Relaxed point defects in Bi4SiSe7 (P-3m1)

Each is one defect in a periodic cell, named by the atoms that it adds and removes. Nearby atoms may have rearranged, and its site needn't be the most stable one. Unless it was free, the lattice is the bulk crystal's, which may come from another functional.

One interstitial Se atom (Bi28Se50Si7, charge +4), loosely relaxed in r2SCAN+rVV10:
85
Lattice="8.1851 7.0885 0 10.2313 -3.5442 0 2.0463 3.5442 -22.7984" pbc="T T T"
Si 14.388 4.024 -22.746
Si 15.86 7.265 -22.642
Si 5.861 4.282 -22.156
Se 3.287 4.42 -21.856
Se 8.857 4.421 -21.872
Se 16.314 5.183 -21.696
Se 9.832 1.036 -21.494
Se 10.35 8.133 -21.429
Se 12.424 4.831 -21.332
Se 14.199 8.22 -21.327
Se 6.139 5.82 -20.355
Bi 14.28 5.878 -19.367
Bi 3.952 2.446 -19.337
Bi 8.04 2.361 -19.327
Bi 12.143 2.408 -19.349
Bi 18.38 5.813 -19.222
Bi 10.127 5.871 -19.226
Se 12.207 7.123 -17.882
Se 12.176 0.052 -17.767
Se 10.108 3.534 -17.751
Se 16.436 7.152 -17.772
Se 13.785 3.673 -17.606
Se 5.993 2.996 -17.524
Se 8.51 7.286 -17.479
Bi 6 5.782 -17.323
Se 16.418 4.733 -14.96
Se 8.172 4.793 -14.974
Se 6.209 1.136 -14.858
Se 10.294 1.251 -14.94
Se 14.421 1.265 -14.942
Se 12.275 4.84 -14.883
Se 10.365 8.377 -14.89
Bi 18.497 5.984 -13.36
Bi 4.192 2.4 -13.291
Bi 8.222 2.388 -13.348
Bi 12.295 2.464 -13.342
Bi 14.359 5.922 -13.299
Bi 6.188 5.974 -13.269
Bi 10.258 6.006 -13.339
Se 12.311 0.05 -11.433
Se 8.222 0.053 -11.421
Se 6.214 3.6 -11.384
Se 10.287 3.605 -11.434
Se 14.362 3.567 -11.377
Se 12.296 7.136 -11.444
Se 8.203 7.169 -11.388
Bi 2.068 1.246 -9.468
Bi 10.267 1.224 -9.503
Bi 14.371 1.22 -9.458
Bi 8.224 4.78 -9.463
Bi 6.176 1.227 -9.444
Bi 12.308 4.75 -9.439
Bi 16.405 4.776 -9.431
Se 10.263 -1.101 -7.888
Se 4.106 2.4 -7.882
Se 8.2 2.405 -7.902
Se 12.296 2.386 -7.895
Se 6.178 5.938 -7.862
Se 10.256 5.965 -7.89
Se 14.329 5.956 -7.853
Se 10.233 3.508 -5.351
Se 14.428 3.444 -5.258
Se 4.049 0.037 -5.15
Se 8.22 0.022 -5.231
Se 8.331 7.253 -5.179
Se 6.131 3.443 -5.119
Se 12.401 -0.01 -5.037
Bi 12.285 4.591 -3.946
Bi 10.153 1.196 -3.693
Bi 16.477 4.727 -3.659
Bi 8.255 4.757 -3.616
Bi 2.104 1.137 -3.488
Bi 14.373 1.142 -3.536
Bi 6.152 1.184 -3.545
Se 8.231 2.518 -1.764
Se 10.324 5.693 -1.626
Se 6.051 -1.694 -1.513
Se 4.259 2.329 -1.5
Se 12.323 2.476 -1.47
Se 16.842 2.516 -1.46
Se 9.739 -0.834 -1.432
Si 7.799 -0.809 -0.255
Si 8.553 6.235 -0.258
Si 6.356 3.104 -0.247
Si 10.217 3.366 -0.02

One interstitial Se atom (Bi28Se50Si7, charge -2), loosely relaxed in r2SCAN+rVV10:
85
Lattice="8.1851 7.0885 0 10.2313 -3.5442 0 2.0463 3.5442 -22.7984" pbc="T T T"
Si 14.547 3.665 -22.777
Si 16.041 7.07 -22.77
Se 10.147 7.89 -21.735
Se 4.374 5.148 -21.575
Se 12.363 4.662 -21.478
Se 8.179 4.758 -21.525
Se 16.345 4.828 -21.456
Se 10.149 1.185 -21.417
Se 14.217 8.093 -21.424
Se 3.241 2.815 -19.852
Bi 8.153 2.282 -19.541
Bi 14.349 5.862 -19.475
Bi 6.219 5.921 -19.426
Bi 10.359 5.87 -19.435
Bi 12.353 2.06 -19.328
Bi 18.767 5.939 -19.287
Se 10.207 3.513 -17.998
Se 14.351 3.403 -17.865
Se 16.362 7.072 -17.941
Se 8.341 7.14 -17.827
Se 6.473 3.735 -17.687
Se 12.325 6.733 -17.673
Bi 3.93 2.504 -17.328
Se 11.588 0.37 -17.189
Se 12.231 4.739 -14.851
Se 16.345 4.803 -14.888
Se 6.092 1.278 -14.839
Se 14.267 1.251 -14.812
Se 8.181 4.811 -14.838
Se 10.192 8.357 -14.804
Se 10.088 1.338 -14.724
Bi 6.111 6.005 -13.28
Bi 14.262 5.959 -13.303
Bi 4.036 2.439 -13.178
Bi 8.085 2.482 -13.184
Bi 12.204 2.454 -13.199
Bi 10.188 5.964 -13.247
Bi 18.32 6.003 -13.234
Se 12.205 0.044 -11.3
Se 8.102 0.06 -11.32
Se 10.164 3.624 -11.282
Se 14.279 3.618 -11.325
Se 6.039 3.664 -11.258
Se 12.256 7.141 -11.312
Se 8.136 7.154 -11.33
Bi 2.003 1.236 -9.362
Bi 6.077 1.254 -9.355
Bi 16.315 4.783 -9.359
Bi 10.165 1.239 -9.345
Bi 14.253 1.248 -9.347
Bi 8.115 4.798 -9.328
Bi 12.226 4.783 -9.338
Se 10.177 -1.138 -7.786
Se 4.016 2.418 -7.774
Se 8.116 2.428 -7.769
Se 12.179 2.42 -7.769
Se 16.278 2.437 -7.76
Se 10.169 5.957 -7.77
Se 14.272 5.974 -7.776
Se 4.097 -0.026 -5.219
Se 8.294 -0.012 -5.183
Se 12.364 -0.023 -5.184
Se 6.134 3.524 -5.22
Se 14.286 3.534 -5.198
Se 8.189 7.05 -5.223
Se 10.301 3.468 -5.143
Bi 14.354 1.194 -3.657
Bi 2.065 1.08 -3.581
Bi 6.151 1.11 -3.599
Bi 10.3 1.079 -3.57
Bi 8.195 4.687 -3.62
Bi 12.279 4.677 -3.551
Bi 16.406 4.69 -3.562
Se 4.088 2.272 -1.753
Se 6.218 -1.161 -1.663
Se 8.233 2.266 -1.746
Se 16.496 2.346 -1.681
Se 12.346 2.437 -1.701
Se 10.136 5.92 -1.66
Se 10.16 -1.353 -1.623
Si 8.142 6.824 -0.409
Si 6.471 3.293 -0.261
Si 8.153 -0.372 -0.182
Si 4.1 0.412 -0.113
Si 10.23 3.291 -0.016

Bi in place of one Si atom (Bi29Se49Si6, charge +1), loosely relaxed in r2SCAN+rVV10:
84
Lattice="8.1851 7.0885 0 10.2313 -3.5442 0 2.0463 3.5442 -22.7984" pbc="T T T"
Si 14.377 3.672 -22.777
Si 12.345 7.017 -22.767
Si 16.267 7.078 -22.768
Se 8.168 4.727 -21.341
Se 16.312 4.731 -21.32
Se 12.267 4.757 -21.318
Se 14.32 8.237 -21.319
Se 10.128 1.218 -21.245
Se 4.158 4.772 -21.234
Se 10.235 8.183 -21.235
Bi 4.081 2.359 -19.311
Bi 12.267 2.358 -19.314
Bi 14.308 5.904 -19.309
Bi 18.404 5.91 -19.308
Bi 8.145 2.354 -19.224
Bi 6.136 5.93 -19.22
Bi 10.226 5.886 -19.222
Se 12.241 -0.005 -17.74
Se 10.202 3.506 -17.679
Se 14.283 3.542 -17.706
Se 6.083 3.554 -17.676
Se 8.176 7.111 -17.673
Se 12.249 7.085 -17.703
Se 16.337 7.079 -17.702
Se 6.157 1.178 -14.925
Se 10.251 1.173 -14.924
Se 14.337 1.18 -14.927
Se 8.203 4.725 -14.926
Se 12.296 4.724 -14.924
Se 16.388 4.724 -14.927
Se 10.254 8.273 -14.925
Bi 4.099 2.364 -13.342
Bi 8.19 2.361 -13.345
Bi 12.281 2.363 -13.342
Bi 6.141 5.907 -13.344
Bi 10.236 5.909 -13.343
Bi 14.329 5.905 -13.342
Bi 18.422 5.903 -13.34
Se 8.183 -0.003 -11.4
Se 12.277 -0.001 -11.4
Se 6.138 3.541 -11.4
Se 10.229 3.541 -11.401
Se 14.32 3.541 -11.401
Se 8.181 7.084 -11.4
Se 12.276 7.086 -11.4
Bi 2.037 1.18 -9.461
Bi 6.13 1.179 -9.458
Bi 10.223 1.175 -9.457
Bi 14.318 1.178 -9.457
Bi 8.179 4.721 -9.459
Bi 12.268 4.723 -9.456
Bi 16.359 4.719 -9.459
Se 10.204 -1.19 -7.877
Se 4.069 2.359 -7.876
Se 8.164 2.359 -7.877
Se 12.256 2.358 -7.876
Se 6.122 5.903 -7.875
Se 10.207 5.909 -7.877
Se 14.302 5.905 -7.876
Se 4.123 0.008 -5.103
Se 8.21 -0.003 -5.097
Se 12.283 -0.025 -5.13
Se 6.175 3.542 -5.106
Se 14.381 3.537 -5.128
Se 10.262 3.579 -5.128
Se 8.223 7.097 -5.066
Bi 10.241 1.207 -3.575
Bi 14.333 1.163 -3.588
Bi 12.322 4.74 -3.578
Bi 2.063 1.182 -3.49
Bi 6.155 1.191 -3.495
Bi 8.206 4.734 -3.498
Bi 16.386 4.738 -3.487
Se 10.226 -1.094 -1.571
Se 16.308 2.301 -1.56
Se 10.324 5.854 -1.56
Se 6.141 -1.153 -1.488
Se 8.184 2.331 -1.482
Se 4.148 2.364 -1.479
Se 12.293 2.354 -1.462
Bi 0.005 0.001 -0.001
Si 4.219 0.031 -0.023
Si 8.137 0.097 -0.034
Si 6.105 3.443 -0.041

Bi in place of one Si atom (Bi29Se49Si6, charge +3), loosely relaxed in r2SCAN+rVV10:
84
Lattice="8.1851 7.0885 0 10.2313 -3.5442 0 2.0463 3.5442 -22.7984" pbc="T T T"
Si 16.129 7.005 -22.619
Si 14.24 3.72 -22.524
Se 8.181 4.998 -21.471
Se 9.942 8.015 -21.421
Se 10.106 1.25 -21.258
Se 12.329 4.758 -21.271
Se 14.329 8.181 -21.317
Se 16.181 4.788 -21.235
Se 4.124 4.866 -21.224
Bi 12.236 2.382 -19.291
Bi 14.257 5.928 -19.252
Bi 18.336 5.921 -19.266
Bi 4.057 2.413 -19.21
Bi 8.176 2.383 -19.188
Bi 6.073 5.988 -19.18
Bi 10.198 5.916 -19.129
Se 12.21 -0.002 -17.716
Se 6.021 3.54 -17.666
Se 14.253 3.547 -17.653
Se 16.343 7.177 -17.669
Se 10.162 3.531 -17.619
Se 8.13 7.143 -17.632
Se 12.176 7.14 -17.639
Se 6.137 1.184 -14.919
Se 10.237 1.174 -14.915
Se 14.314 1.179 -14.921
Se 8.171 4.73 -14.932
Se 12.269 4.729 -14.924
Se 16.367 4.735 -14.928
Se 10.225 8.276 -14.909
Bi 4.079 2.366 -13.329
Bi 8.173 2.364 -13.339
Bi 12.26 2.365 -13.329
Bi 6.116 5.909 -13.341
Bi 10.215 5.911 -13.338
Bi 14.307 5.907 -13.337
Bi 18.399 5.907 -13.326
Se 8.159 0.001 -11.394
Se 12.264 -0.002 -11.391
Se 6.124 3.543 -11.395
Se 10.208 3.541 -11.393
Se 14.304 3.547 -11.395
Se 8.161 7.083 -11.39
Se 12.256 7.084 -11.396
Bi 2.021 1.174 -9.461
Bi 6.116 1.173 -9.455
Bi 10.213 1.174 -9.461
Bi 14.307 1.176 -9.456
Bi 12.252 4.719 -9.46
Bi 16.345 4.716 -9.459
Bi 8.165 4.721 -9.447
Se 10.193 -1.191 -7.879
Se 8.154 2.345 -7.858
Se 4.055 2.361 -7.87
Se 12.245 2.354 -7.876
Se 16.344 2.366 -7.86
Se 10.198 5.905 -7.865
Se 14.279 5.902 -7.867
Se 12.329 -0.039 -5.205
Se 6.189 3.546 -5.173
Se 10.322 3.544 -5.18
Se 14.393 3.52 -5.165
Se 8.247 -0.077 -5.139
Se 4.12 -0.01 -5.133
Se 8.287 7.123 -5.075
Bi 10.352 1.158 -3.698
Bi 14.397 1.164 -3.674
Bi 2.105 1.143 -3.558
Bi 6.179 1.177 -3.56
Bi 12.353 4.694 -3.593
Bi 8.276 4.688 -3.548
Bi 16.415 4.759 -3.538
Se 10.137 -1.109 -1.571
Se 10.33 5.84 -1.593
Se 6.188 -1.096 -1.508
Se 8.227 2.318 -1.538
Se 12.269 2.401 -1.481
Se 16.384 1.915 -1.417
Se 4.461 2.459 -1.341
Si 6.521 3.315 -0.278
Si 8.154 -0.142 -0.119
Si 4.379 0.247 -0.086
Si 10.508 3.529 -0.043
Bi 8.226 7.058 -0.019

Bi in place of one Se atom (Bi29Se48Si7, charge +1), loosely relaxed in r2SCAN+rVV10:
84
Lattice="8.1851 7.0885 0 10.2313 -3.5442 0 2.0463 3.5442 -22.7984" pbc="T T T"
Si 10.17 3.724 -22.772
Si 5.778 3.371 -22.632
Si 11.814 6.917 -22.598
Si 8.066 6.946 -22.527
Se 9.931 1.058 -21.439
Se 4.08 4.623 -21.294
Se 8.182 4.755 -21.282
Se 12.058 4.762 -21.259
Se 10.102 8.161 -21.263
Se 16.399 4.505 -21.227
Se 14.136 8.381 -21.174
Bi 7.98 2.294 -19.289
Bi 18.288 5.842 -19.268
Bi 6.078 5.869 -19.264
Bi 14.167 5.885 -19.343
Bi 4 2.309 -19.229
Bi 12.148 2.327 -19.166
Bi 10.126 5.857 -19.234
Se 16.222 7.021 -17.751
Se 12.107 0.004 -17.659
Se 6.03 3.454 -17.654
Se 10.123 3.487 -17.68
Se 14.187 3.505 -17.735
Se 12.239 7.029 -17.675
Se 8.048 7.083 -17.654
Se 6.182 1.188 -14.91
Se 10.254 1.193 -14.91
Se 14.355 1.192 -14.921
Se 8.219 4.733 -14.919
Se 12.309 4.731 -14.915
Se 16.392 4.741 -14.919
Se 10.268 8.282 -14.925
Bi 4.119 2.373 -13.337
Bi 8.205 2.374 -13.325
Bi 12.299 2.374 -13.333
Bi 6.161 5.919 -13.339
Bi 10.251 5.921 -13.337
Bi 14.341 5.922 -13.327
Bi 18.435 5.917 -13.336
Se 8.206 0.009 -11.39
Se 12.295 0.004 -11.396
Se 6.156 3.56 -11.391
Se 10.26 3.559 -11.386
Se 14.348 3.558 -11.393
Se 8.205 7.099 -11.395
Se 12.294 7.1 -11.39
Bi 2.071 1.19 -9.452
Bi 6.157 1.192 -9.454
Bi 10.249 1.191 -9.452
Bi 14.341 1.187 -9.462
Bi 8.206 4.74 -9.459
Bi 12.305 4.733 -9.449
Bi 16.389 4.735 -9.448
Se 10.244 -1.172 -7.861
Se 4.096 2.387 -7.872
Se 8.192 2.378 -7.879
Se 12.283 2.372 -7.865
Se 6.141 5.917 -7.871
Se 10.249 5.909 -7.869
Se 14.341 5.925 -7.854
Se 6.255 3.589 -5.159
Se 8.315 7.04 -5.184
Se 4.205 0.138 -5.142
Se 8.328 0.09 -5.125
Se 10.36 3.526 -5.095
Se 14.405 3.541 -5.085
Se 12.367 0.038 -5.048
Bi 6.202 1.288 -3.682
Bi 8.264 4.704 -3.673
Bi 16.512 4.741 -3.628
Bi 2.14 1.158 -3.493
Bi 10.343 1.186 -3.532
Bi 12.424 4.703 -3.5
Bi 14.241 1.232 -3.331
Se 6.332 -1.204 -1.581
Se 10.347 -1.222 -1.498
Se 4.076 2.357 -1.507
Se 16.503 2.505 -1.549
Se 10.174 5.973 -1.451
Se 8.194 2.306 -1.425
Bi 12.468 2.635 -1.027
Si 14.896 3.858 -0.499
Si 0.138 0.111 -0.185
Si 12.496 -0.2 -0.126

Bi in place of one Se atom (Bi29Se48Si7, charge +3), loosely relaxed in r2SCAN+rVV10:
84
Lattice="8.1851 7.0885 0 10.2313 -3.5442 0 2.0463 3.5442 -22.7984" pbc="T T T"
Si 6.154 3.505 -22.625
Si 10.199 3.712 -22.624
Si 8.122 7.156 -22.599
Se 10.098 1.173 -21.446
Se 4.172 4.85 -21.444
Se 10.199 8.156 -21.423
Se 8.165 4.757 -21.331
Se 12 4.624 -21.221
Se 16.614 4.648 -21.21
Se 14.307 8.571 -21.233
Bi 8.093 2.405 -19.26
Bi 14.281 5.945 -19.34
Bi 4.085 2.385 -19.187
Bi 12.236 2.425 -19.197
Bi 10.231 5.866 -19.202
Bi 18.384 5.936 -19.166
Bi 6.164 5.999 -19.241
Se 6.081 3.541 -17.66
Se 14.266 3.636 -17.738
Se 12.303 7.105 -17.689
Se 16.263 7.076 -17.736
Se 12.271 0.036 -17.618
Se 10.221 3.56 -17.63
Se 8.132 7.123 -17.631
Se 6.159 1.175 -14.904
Se 10.246 1.172 -14.912
Se 14.342 1.186 -14.908
Se 8.203 4.717 -14.91
Se 12.302 4.721 -14.906
Se 16.382 4.725 -14.907
Se 10.255 8.263 -14.915
Bi 4.097 2.362 -13.325
Bi 8.191 2.358 -13.321
Bi 12.282 2.356 -13.324
Bi 6.145 5.904 -13.323
Bi 10.236 5.905 -13.323
Bi 14.328 5.905 -13.313
Bi 18.423 5.9 -13.327
Se 8.196 -0.006 -11.375
Se 12.271 -0.01 -11.376
Se 6.137 3.54 -11.384
Se 10.236 3.537 -11.374
Se 14.322 3.527 -11.378
Se 8.189 7.078 -11.387
Se 12.271 7.082 -11.381
Bi 6.134 1.169 -9.458
Bi 8.178 4.714 -9.451
Bi 16.365 4.712 -9.452
Bi 2.038 1.166 -9.443
Bi 10.218 1.175 -9.438
Bi 14.312 1.161 -9.444
Bi 12.282 4.714 -9.443
Se 10.213 -1.187 -7.854
Se 4.068 2.336 -7.858
Se 8.149 2.361 -7.86
Se 12.26 2.353 -7.854
Se 6.108 5.889 -7.867
Se 10.218 5.883 -7.858
Se 14.326 5.904 -7.863
Se 8.205 7.046 -5.267
Se 14.325 3.531 -5.181
Se 4.19 -0.113 -5.115
Se 12.324 0.012 -5.141
Se 8.295 0.085 -5.117
Se 6.065 3.541 -5.142
Se 10.271 3.487 -5.136
Bi 2.064 1.143 -3.691
Bi 6.165 1.186 -3.688
Bi 8.194 4.711 -3.704
Bi 16.385 4.717 -3.726
Bi 14.222 1.194 -3.509
Bi 10.336 1.254 -3.461
Bi 12.344 4.61 -3.498
Se 6.208 -1.273 -1.586
Se 10.357 -1.322 -1.55
Se 4.005 2.338 -1.641
Se 8.239 2.394 -1.559
Se 16.443 2.519 -1.51
Se 10.103 5.823 -1.526
Si 12.327 -0.589 -0.4
Bi 12.316 2.343 -0.417
Si 14.806 3.863 -0.355
Si 9.708 3.754 -0.278
Si 8.186 7.101 -0.179

Bi in place of one Se atom (Bi29Se48Si7, charge -1), loosely relaxed in r2SCAN+rVV10:
84
Lattice="8.1851 7.0885 0 10.2313 -3.5442 0 2.0463 3.5442 -22.7984" pbc="T T T"
Si 12.277 0.007 -22.775
Si 6.141 3.541 -22.787
Si 14.322 3.546 -22.784
Si 10.227 3.555 -22.782
Si 8.178 7.082 -22.784
Si 12.275 7.092 -22.782
Si 16.364 7.081 -22.794
Se 10.215 1.185 -21.321
Se 4.071 4.727 -21.322
Se 8.167 4.731 -21.318
Se 12.253 4.722 -21.318
Se 16.351 4.727 -21.32
Se 10.218 8.269 -21.32
Se 14.301 8.274 -21.321
Bi 4.079 2.357 -19.323
Bi 8.168 2.358 -19.324
Bi 12.26 2.359 -19.324
Bi 6.121 5.903 -19.323
Bi 10.218 5.906 -19.32
Bi 14.309 5.904 -19.328
Bi 18.403 5.904 -19.327
Se 12.245 -0.004 -17.745
Se 6.106 3.542 -17.739
Se 10.194 3.538 -17.743
Se 14.29 3.546 -17.743
Se 8.151 7.085 -17.741
Se 12.249 7.084 -17.737
Se 16.337 7.082 -17.745
Se 6.169 1.181 -14.957
Se 10.262 1.164 -14.956
Se 14.341 1.191 -14.959
Se 8.209 4.715 -14.956
Se 12.276 4.71 -14.962
Se 16.399 4.725 -14.96
Se 10.257 8.26 -14.954
Bi 12.283 2.361 -13.365
Bi 6.128 5.899 -13.373
Bi 10.257 5.887 -13.368
Bi 14.348 5.915 -13.354
Bi 18.429 5.916 -13.369
Bi 4.097 2.34 -13.339
Bi 8.181 2.366 -13.346
Se 8.148 -0.051 -11.484
Se 6.181 3.533 -11.479
Se 12.275 7.121 -11.479
Se 12.279 -0.001 -11.435
Se 10.248 3.531 -11.42
Se 14.322 3.536 -11.438
Se 8.181 7.076 -11.419
Bi 2.047 1.178 -9.516
Bi 6.136 1.173 -9.519
Bi 8.185 4.713 -9.51
Bi 16.361 4.717 -9.508
Bi 10.25 1.192 -9.357
Bi 14.297 1.192 -9.386
Bi 12.275 4.687 -9.381
Se 10.207 -1.24 -7.888
Se 4.095 2.319 -7.895
Se 8.115 2.362 -7.88
Se 6.153 5.905 -7.89
Se 10.181 5.927 -7.899
Se 14.333 5.939 -7.89
Bi 12.269 2.359 -7.432
Se 4.121 -0.009 -5.048
Se 8.223 0.001 -5.046
Se 12.304 -0.033 -5.033
Se 6.162 3.548 -5.046
Se 10.238 3.556 -5.032
Se 14.376 3.558 -5.034
Se 8.215 7.087 -5.036
Bi 6.15 1.181 -3.464
Bi 2.058 1.156 -3.433
Bi 10.231 1.18 -3.442
Bi 14.339 1.179 -3.445
Bi 8.172 4.738 -3.438
Bi 12.29 4.737 -3.443
Bi 16.402 4.737 -3.438
Se 6.152 -1.184 -1.466
Se 10.257 -1.184 -1.461
Se 4.116 2.358 -1.464
Se 8.196 2.352 -1.464
Se 12.294 2.357 -1.463
Se 16.373 2.362 -1.462
Se 10.245 5.89 -1.457

Bi in place of one Se atom (Bi29Se48Si7, charge +2, atomic moments summing to 0.6 μB), loosely relaxed in r2SCAN+rVV10:
84
Lattice="8.1851 7.0885 0 10.2313 -3.5442 0 2.0463 3.5442 -22.7984" pbc="T T T"
Si 10.153 3.742 -22.757
Si 5.819 3.38 -22.668
Si 11.801 6.904 -22.616
Si 8.077 6.951 -22.539
Se 9.958 1.064 -21.444
Se 4.113 4.706 -21.347
Se 8.181 4.76 -21.284
Se 12.054 4.784 -21.277
Se 10.128 8.156 -21.292
Se 16.396 4.494 -21.244
Se 14.135 8.419 -21.2
Bi 7.991 2.304 -19.291
Bi 18.291 5.839 -19.258
Bi 14.182 5.886 -19.333
Bi 4.015 2.303 -19.212
Bi 12.147 2.345 -19.157
Bi 6.091 5.888 -19.235
Bi 10.13 5.86 -19.221
Se 16.228 7.026 -17.751
Se 12.114 0.014 -17.667
Se 6.034 3.466 -17.652
Se 10.123 3.495 -17.669
Se 14.19 3.53 -17.722
Se 12.244 7.053 -17.668
Se 8.06 7.088 -17.635
Se 6.178 1.187 -14.905
Se 10.252 1.192 -14.906
Se 14.353 1.195 -14.918
Se 8.215 4.734 -14.914
Se 12.306 4.732 -14.913
Se 16.391 4.74 -14.914
Se 10.265 8.285 -14.923
Bi 4.115 2.376 -13.334
Bi 8.202 2.376 -13.322
Bi 12.297 2.373 -13.328
Bi 6.159 5.92 -13.332
Bi 10.25 5.922 -13.333
Bi 14.339 5.919 -13.321
Bi 18.436 5.917 -13.331
Se 8.204 0.009 -11.385
Se 12.292 0.005 -11.389
Se 6.151 3.56 -11.388
Se 10.255 3.56 -11.383
Se 14.344 3.552 -11.386
Se 8.203 7.098 -11.392
Se 12.29 7.101 -11.388
Bi 6.154 1.191 -9.456
Bi 14.337 1.186 -9.452
Bi 8.202 4.74 -9.459
Bi 12.302 4.733 -9.45
Bi 16.387 4.733 -9.45
Bi 2.065 1.188 -9.448
Bi 10.247 1.191 -9.448
Se 10.24 -1.171 -7.857
Se 4.094 2.372 -7.858
Se 8.183 2.379 -7.873
Se 12.28 2.373 -7.862
Se 6.137 5.914 -7.867
Se 10.243 5.908 -7.867
Se 14.34 5.925 -7.858
Se 8.292 7.043 -5.181
Se 4.21 0.04 -5.109
Se 12.367 0.043 -5.076
Se 8.339 0.093 -5.131
Se 10.336 3.53 -5.117
Se 6.203 3.591 -5.143
Se 14.394 3.56 -5.121
Bi 6.219 1.255 -3.685
Bi 8.258 4.712 -3.667
Bi 16.503 4.753 -3.633
Bi 2.126 1.157 -3.496
Bi 10.362 1.212 -3.533
Bi 12.406 4.675 -3.514
Bi 14.252 1.265 -3.424
Se 6.296 -1.205 -1.572
Se 10.362 -1.23 -1.499
Se 4.093 2.345 -1.527
Se 16.497 2.524 -1.537
Se 10.184 5.969 -1.474
Se 8.195 2.3 -1.432
Bi 12.463 2.546 -0.888
Si 14.886 3.868 -0.477
Si 0.122 0.106 -0.208
Si 12.535 -0.333 -0.139

Si in place of one Se atom (Bi28Se48Si8, charge +2), loosely relaxed in r2SCAN+rVV10:
84
Lattice="8.1851 7.0885 0 10.2313 -3.5442 0 2.0463 3.5442 -22.7984" pbc="T T T"
Si 13.773 3.557 -22.751
Si 15.949 6.685 -22.282
Se 9.742 0.799 -21.703
Se 4.107 5.2 -21.479
Se 12.329 4.793 -21.329
Se 14.337 8.078 -21.307
Se 10.119 8.289 -21.267
Se 8.202 4.787 -21.239
Se 16.354 4.739 -21.121
Bi 8.153 2.322 -19.288
Bi 3.99 2.358 -19.298
Bi 6.058 5.837 -19.278
Bi 10.087 5.903 -19.28
Bi 18.352 5.857 -19.331
Bi 12.242 2.361 -19.244
Bi 14.302 5.936 -19.14
Se 6.117 3.515 -17.758
Se 12.312 0.049 -17.721
Se 10.154 3.539 -17.704
Se 14.185 3.461 -17.674
Se 8.124 7.081 -17.704
Se 12.201 7.227 -17.711
Se 16.343 7.14 -17.645
Se 10.291 1.209 -14.952
Se 16.405 4.743 -14.952
Se 12.316 4.765 -14.954
Se 6.185 1.214 -14.937
Se 4.151 4.742 -14.932
Se 8.233 4.752 -14.943
Se 10.276 8.305 -14.94
Bi 8.22 2.39 -13.357
Bi 12.313 2.394 -13.36
Bi 6.172 5.932 -13.353
Bi 10.26 5.935 -13.357
Bi 14.356 5.937 -13.36
Bi 18.45 5.936 -13.363
Bi 4.129 2.387 -13.343
Se 8.217 0.026 -11.419
Se 12.303 0.028 -11.427
Se 6.174 3.561 -11.416
Se 10.267 3.574 -11.422
Se 14.358 3.572 -11.417
Se 8.217 7.114 -11.415
Se 12.312 7.107 -11.413
Bi 2.072 1.204 -9.476
Bi 6.17 1.195 -9.466
Bi 10.258 1.205 -9.473
Bi 14.353 1.202 -9.473
Bi 8.214 4.746 -9.471
Bi 12.305 4.741 -9.473
Bi 16.397 4.746 -9.473
Se 10.254 -1.153 -7.886
Se 4.112 2.38 -7.883
Se 8.202 2.381 -7.881
Se 12.303 2.382 -7.891
Se 6.153 5.931 -7.89
Se 10.239 5.931 -7.891
Se 14.337 5.922 -7.88
Se 10.349 3.545 -5.168
Se 4.107 -0.038 -5.076
Se 8.293 -0.042 -5.1
Se 12.367 0.044 -5.059
Se 6.199 3.595 -5.113
Se 8.199 7.117 -5.058
Se 14.386 3.548 -5.037
Bi 6.155 1.216 -3.56
Bi 10.315 1.182 -3.58
Bi 8.198 4.728 -3.605
Bi 12.224 4.734 -3.549
Bi 16.343 4.724 -3.54
Bi 2.078 1.158 -3.418
Bi 14.236 1.208 -3.425
Se 4.213 2.286 -1.571
Se 6.082 -1.006 -1.515
Se 10.274 -1.042 -1.455
Se 16.535 2.183 -1.538
Se 10.342 6.014 -1.509
Se 8.169 2.289 -1.436
Si 12.425 2.074 -1.104
Si 4.044 0.12 -0.33
Si 7.832 0.102 -0.137
Si 6.315 3.431 -0.053
Si 10.441 3.26 -0.029
Si 18.084 3.267 -0.024
